Relaxed structures: Fm-3m Pd(110) on Ia-3 Dy2O3(110)

8 cells of Pd(110) on 1 of Dy2O3(110), with [1-12] along [1-1-1]; the film is strained by −4.1% and −4.1% in the plane and +5.8% along its normal. The learned potential PET-MAD placed the film on the substrate, for up to three pairs of terminations. DFT then relaxed up to 6 Å on each side of the interface, with the rest of the substrate held and the rest of the film rigid, and the same atoms of each slab alone.

The interface (Dy40O60Pd72), relaxed in r2SCAN+rVV10:
172
Lattice="9.1537 0 0 -3.0512 8.6302 0 0 0 44.8" pbc="T T F"
O 3.824 2.335 7.149
O 0.855 4.252 7.088
Dy 4.31 0.214 7.275
O 6.643 5.915 7.306
O 2.444 6.97 7.346
Dy 1.538 2.22 7.455
Dy 4.603 6.518 7.484
Dy -1.241 4.162 7.632
O 2.265 0.017 7.697
O -0.663 1.954 7.658
Dy 1.72 5.336 8.8
O 5.244 7.819 9.037
O 5.243 0.812 9.099
O 4.033 5.219 9.077
Dy -1.712 7.254 9.113
Dy 4.401 2.991 9.189
O 6.592 3.377 9.334
O -0.466 5.39 9.335
Dy 7.465 1.255 9.439
O 2.08 3.1 9.374
O -0.734 8.53 10.75
O 2.052 6.427 10.825
Dy 4.372 6.618 10.869
O -0.462 2.306 11.014
Dy 4.572 0 11.101
Dy -1.512 4.323 11.089
O 6.577 6.33 11.153
Dy 1.731 2.022 11.317
O 4.048 2.21 11.317
O 6.841 0.073 11.412
Dy -1.329 7.412 12.714
O 6.577 3.229 12.79
O 4.048 5.572 12.8
O -0.475 5.248 12.878
Dy 7.825 1.357 12.955
O 2.054 3.459 13.031
Dy 1.722 5.672 12.955
O 0.852 0.805 13.12
O 0.852 7.831 13.109
Dy 4.38 3.375 13.196
O 3.904 8.624 14.503
Dy 7.432 4.454 14.582
O -2.324 6.708 14.592
O 3.779 1.839 14.735
Dy 1.526 2.158 14.823
Dy 4.577 6.473 14.823
O -0.727 2.476 14.912
O 5.25 4.321 15.143
O 2.324 6.237 15.054
Dy 1.722 8.491 15.064
Dy 7.825 0.94 16.451
O 2.199 3.51 16.527
O -0.852 5.114 16.537
O 0.997 0.856 16.615
Dy 4.38 2.958 16.692
Dy -1.722 7.273 16.692
O 5.106 7.374 16.846
O 0.475 7.698 16.768
O 5.628 1.086 16.857
Dy 1.329 5.533 16.933
O 5.375 4.233 18.241
O 8.157 2.112 18.329
Dy 1.329 2.297 18.319
O 2.577 6.612 18.472
Dy 4.577 0 18.56
O 3.526 2.018 18.649
Dy -1.526 4.315 18.56
Dy 4.774 6.334 18.801
O -2.054 6.518 18.791
O 0.727 4.397 18.88
Dy 4.779 3.096 20.189
O 0.998 1.242 20.263
O 0.474 7.547 20.273
O 5.628 0.925 20.356
Dy 7.82 1.349 20.413
Dy 1.733 5.676 20.424
O 5.104 7.769 20.504
O 6.96 3.528 20.58
O 3.903 5.114 20.585
Dy -1.733 7.689 20.654
O 0.882 4.321 22.002
Dy 4.395 0.118 22.072
O 3.786 2.367 22.056
O 6.832 6.197 22.23
Dy 1.529 2.161 22.274
Dy 4.557 6.445 22.337
O 2.32 6.777 22.377
O 8.44 1.929 22.493
Dy -1.335 4.198 22.544
O 2.206 0.016 22.641
Dy 1.708 5.252 23.908
O 5.275 7.84 23.932
O 5.334 0.801 23.975
O 3.989 5.064 23.957
Dy 4.355 2.909 24.145
O 6.563 3.314 24.081
Dy -1.724 7.338 24.101
O 2.041 3.041 24.225
O -0.465 5.541 24.174
Dy 7.449 1.198 24.297
Pd 3.732 5.342 26.086
Pd 5.23 7.477 26.077
Pd 0.672 1.011 26.193
Pd 5.182 0.971 26.164
Pd 6.739 3.245 26.201
Pd -0.83 5.319 26.219
Pd 0.663 7.475 26.188
Pd 2.154 3.151 26.267
Pd 2.949 0.989 27.637
Pd 7.522 1.013 27.56
Pd -0.119 3.158 27.64
Pd 4.467 3.169 27.603
Pd 1.448 5.335 27.611
Pd 5.977 5.371 27.609
Pd -1.641 7.503 27.581
Pd 2.971 7.467 27.589
Pd 5.254 1.004 29.02
Pd 2.19 3.166 29.036
Pd 6.748 3.181 29.017
Pd -0.873 5.341 29.02
Pd 3.72 5.323 29.034
Pd 5.232 7.505 29.023
Pd 0.65 1.016 29.081
Pd 0.668 7.477 29.071
Pd 2.957 1.014 30.51
Pd 7.516 1.021 30.507
Pd -0.112 3.183 30.505
Pd 4.479 3.168 30.505
Pd 1.423 5.324 30.504
Pd 5.997 5.333 30.502
Pd -1.632 7.485 30.504
Pd 2.955 7.484 30.506
Pd 0.66 1.015 31.964
Pd 5.236 1.015 31.964
Pd 2.185 3.173 31.964
Pd 6.762 3.173 31.964
Pd -0.866 5.33 31.964
Pd 3.711 5.33 31.964
Pd 0.66 7.488 31.964
Pd 5.236 7.488 31.964
Pd 2.948 1.014 33.402
Pd 7.524 1.014 33.402
Pd -0.104 3.172 33.402
Pd 4.473 3.172 33.402
Pd 1.422 5.33 33.402
Pd 5.999 5.33 33.402
Pd -1.629 7.487 33.402
Pd 2.948 7.487 33.402
Pd 0.66 1.016 34.862
Pd 5.237 1.016 34.862
Pd 2.186 3.174 34.862
Pd 6.763 3.174 34.862
Pd -0.866 5.331 34.862
Pd 3.711 5.331 34.862
Pd 0.66 7.489 34.862
Pd 5.237 7.489 34.862
Pd 2.949 1.014 36.338
Pd 7.526 1.014 36.338
Pd -0.102 3.172 36.338
Pd 4.475 3.172 36.338
Pd 1.423 5.329 36.338
Pd 6 5.329 36.338
Pd -1.628 7.487 36.338
Pd 2.949 7.487 36.338
Pd 0.661 1.012 37.738
Pd 5.238 1.012 37.738
Pd 2.187 3.169 37.738
Pd 6.763 3.169 37.738
Pd -0.865 5.327 37.738
Pd 3.712 5.327 37.738
Pd 0.661 7.484 37.738
Pd 5.238 7.484 37.738

The strained slab of Fm-3m Pd(110) alone (Pd72), relaxed in r2SCAN+rVV10:
72
Lattice="9.1537 0 0 -3.0512 8.6302 0 0 0 25.6" pbc="T T F"
Pd 0.663 1.017 7.02
Pd 5.24 1.017 7.02
Pd 2.189 3.175 7.02
Pd 6.766 3.175 7.02
Pd -0.863 5.332 7.02
Pd 3.714 5.332 7.02
Pd 0.663 7.49 7.02
Pd 5.24 7.49 7.02
Pd 2.951 1.017 8.411
Pd 7.528 1.017 8.411
Pd -0.1 3.175 8.411
Pd 4.477 3.175 8.411
Pd 1.425 5.332 8.411
Pd 6.002 5.332 8.411
Pd -1.626 7.49 8.411
Pd 2.951 7.49 8.411
Pd 0.662 1.017 9.884
Pd 5.239 1.017 9.884
Pd 2.188 3.175 9.884
Pd 6.765 3.175 9.884
Pd -0.864 5.332 9.884
Pd 3.713 5.332 9.884
Pd 0.662 7.49 9.884
Pd 5.239 7.49 9.884
Pd 2.95 1.018 11.351
Pd 7.527 1.018 11.351
Pd -0.101 3.175 11.351
Pd 4.476 3.175 11.351
Pd 1.425 5.333 11.351
Pd 6.002 5.333 11.351
Pd -1.626 7.49 11.351
Pd 2.951 7.49 11.351
Pd 0.662 1.018 12.802
Pd 5.239 1.018 12.802
Pd 2.188 3.175 12.802
Pd 6.765 3.175 12.802
Pd -0.863 5.333 12.802
Pd 3.714 5.333 12.802
Pd 0.662 7.49 12.802
Pd 5.239 7.49 12.802
Pd 2.95 1.017 14.24
Pd 7.527 1.017 14.24
Pd -0.101 3.175 14.24
Pd 4.476 3.175 14.24
Pd 1.425 5.332 14.24
Pd 6.002 5.332 14.24
Pd -1.627 7.49 14.24
Pd 2.95 7.49 14.24
Pd 0.663 1.019 15.701
Pd 5.24 1.019 15.701
Pd 2.189 3.177 15.701
Pd 6.765 3.177 15.701
Pd -0.863 5.334 15.701
Pd 3.714 5.334 15.701
Pd 0.663 7.492 15.701
Pd 5.24 7.492 15.701
Pd 2.952 1.017 17.177
Pd 7.529 1.017 17.177
Pd -0.099 3.174 17.177
Pd 4.477 3.174 17.177
Pd 1.426 5.332 17.177
Pd 6.003 5.332 17.177
Pd -1.625 7.489 17.177
Pd 2.952 7.489 17.177
Pd 0.664 1.014 18.576
Pd 5.241 1.014 18.576
Pd 2.189 3.172 18.576
Pd 6.766 3.172 18.576
Pd -0.862 5.33 18.576
Pd 3.715 5.33 18.576
Pd 0.664 7.487 18.576
Pd 5.241 7.487 18.576

The interface (Dy40O60Pd72), relaxed in r2SCAN+rVV10:
172
Lattice="9.1537 0 0 -3.0512 8.6302 0 0 0 44.8" pbc="T T F"
O 5.145 0.819 7.149
Dy 1.732 5.115 7.192
O 3.921 5.131 7.231
O 5.414 7.994 7.16
Dy 4.372 2.923 7.394
O -0.434 5.513 7.357
Dy -1.75 7.255 7.41
O 2.042 3.065 7.481
O 6.482 3.267 7.545
Dy 7.298 1.181 7.57
Dy 4.388 6.594 8.774
O -0.758 8.537 8.779
O 2.034 6.392 8.905
Dy -1.495 4.277 9.029
O -0.49 2.267 9.063
Dy 1.499 8.612 9.095
O 6.594 6.322 9.182
O 6.784 0.093 9.43
Dy 1.683 2.012 9.381
O 4.015 2.174 9.421
O 6.587 3.245 10.844
O 4.064 5.603 10.821
Dy -1.329 7.393 10.796
O -0.474 5.253 10.927
Dy 7.806 1.363 11.007
Dy 1.725 5.671 11.023
O 2.048 3.466 11.092
O 0.847 0.788 11.183
Dy 4.392 3.39 11.245
O 0.833 7.826 11.166
Dy 7.432 4.454 12.637
O -2.324 6.708 12.646
O 3.904 8.624 12.558
O 3.779 1.839 12.789
Dy 1.526 2.158 12.877
Dy 4.577 6.473 12.877
O -0.727 2.476 12.966
O 2.324 6.237 13.109
Dy 1.722 8.491 13.118
O 5.25 4.321 13.197
Dy 7.825 0.94 14.505
O 2.199 3.51 14.581
O -0.852 5.114 14.591
O 0.997 0.856 14.669
Dy 4.38 2.958 14.746
Dy -1.722 7.273 14.746
O 0.475 7.698 14.823
O 5.628 1.086 14.911
O 5.106 7.374 14.901
Dy 1.329 5.533 14.987
O 5.375 4.233 16.295
O 8.157 2.112 16.383
Dy 1.329 2.297 16.374
O 2.577 6.612 16.526
Dy 4.577 0 16.614
Dy -1.526 4.315 16.614
O 3.526 2.018 16.703
O -2.054 6.518 16.846
O 0.727 4.397 16.934
Dy 4.774 6.334 16.855
Dy 4.774 3.097 18.242
O 0.997 1.256 18.328
O 0.475 7.545 18.318
O 5.628 0.932 18.406
Dy 7.825 1.357 18.483
Dy 1.722 5.672 18.483
O 6.955 3.516 18.638
O 3.904 5.12 18.648
O 5.106 7.774 18.56
Dy -1.722 7.691 18.724
O 0.843 4.319 20.035
Dy 4.366 0.142 20.109
O 3.777 2.396 20.112
Dy 1.525 2.159 20.34
O 6.837 6.163 20.283
Dy 4.58 6.473 20.345
O 2.324 6.801 20.435
O 8.424 1.919 20.574
Dy -1.323 4.18 20.583
O 2.189 0.005 20.686
Dy 1.728 5.28 21.991
O 5.204 0.808 22.075
O 4.031 5.186 22.121
O 5.234 7.789 22.085
Dy 4.396 2.995 22.208
O 2.066 3.081 22.337
O 6.611 3.384 22.323
Dy -1.726 7.277 22.281
O -0.474 5.385 22.406
Dy 7.417 1.196 22.453
O 2.266 0.032 23.768
O 2.055 6.502 23.802
Dy 4.369 6.605 23.831
O -0.445 2.263 23.878
Dy -1.45 4.289 24.031
O 6.507 6.143 24.021
Dy 4.55 0.023 24.071
Dy 1.719 2.096 24.239
O 4.018 2.261 24.223
O 6.779 0.059 24.255
Pd 8.32 2.022 26.027
Pd 2.236 6.263 25.96
Pd -0.806 8.431 26.015
Pd 0.706 4.176 26.137
Pd 5.271 4.172 26.078
Pd 6.765 6.345 26.085
Pd 3.823 2.022 26.272
Pd 3.783 8.489 26.266
Pd 1.464 2.007 27.515
Pd 7.566 4.175 27.505
Pd -0.063 6.314 27.506
Pd 4.507 6.294 27.535
Pd 1.468 8.437 27.537
Pd 6.082 8.481 27.549
Pd 6.084 2.026 27.594
Pd 2.964 4.187 27.554
Pd -0.806 8.476 28.939
Pd 3.759 2.003 28.983
Pd 8.353 2.002 28.963
Pd 0.688 4.166 29.008
Pd 5.278 4.165 28.992
Pd 2.218 6.324 28.963
Pd 6.809 6.316 28.961
Pd 3.769 8.468 28.972
Pd 1.472 1.998 30.439
Pd 6.053 1.998 30.447
Pd 2.99 4.166 30.443
Pd 7.568 4.16 30.438
Pd -0.062 6.327 30.439
Pd 4.519 6.321 30.44
Pd 1.472 8.474 30.441
Pd 6.057 8.471 30.438
Pd 3.758 2.003 31.898
Pd 8.335 2.003 31.898
Pd 0.707 4.16 31.898
Pd 5.284 4.16 31.898
Pd 2.233 6.318 31.898
Pd 6.809 6.318 31.898
Pd -0.819 8.476 31.898
Pd 3.758 8.476 31.898
Pd 1.47 2.002 33.336
Pd 6.046 2.002 33.336
Pd 2.995 4.16 33.336
Pd 7.572 4.16 33.336
Pd -0.056 6.317 33.336
Pd 4.521 6.317 33.336
Pd 1.47 8.475 33.336
Pd 6.046 8.475 33.336
Pd 3.759 2.004 34.797
Pd 8.336 2.004 34.797
Pd 0.708 4.162 34.797
Pd 5.285 4.162 34.797
Pd 2.233 6.319 34.797
Pd 6.81 6.319 34.797
Pd -0.818 8.477 34.797
Pd 3.759 8.477 34.797
Pd 1.471 2.002 36.273
Pd 6.048 2.002 36.273
Pd 2.997 4.159 36.273
Pd 7.573 4.159 36.273
Pd -0.055 6.317 36.273
Pd 4.522 6.317 36.273
Pd 1.471 8.474 36.273
Pd 6.048 8.474 36.273
Pd 3.76 2 37.672
Pd 8.336 2 37.672
Pd 0.708 4.157 37.672
Pd 5.285 4.157 37.672
Pd 2.234 6.315 37.672
Pd 6.811 6.315 37.672
Pd -0.817 8.472 37.672
Pd 3.76 8.472 37.672
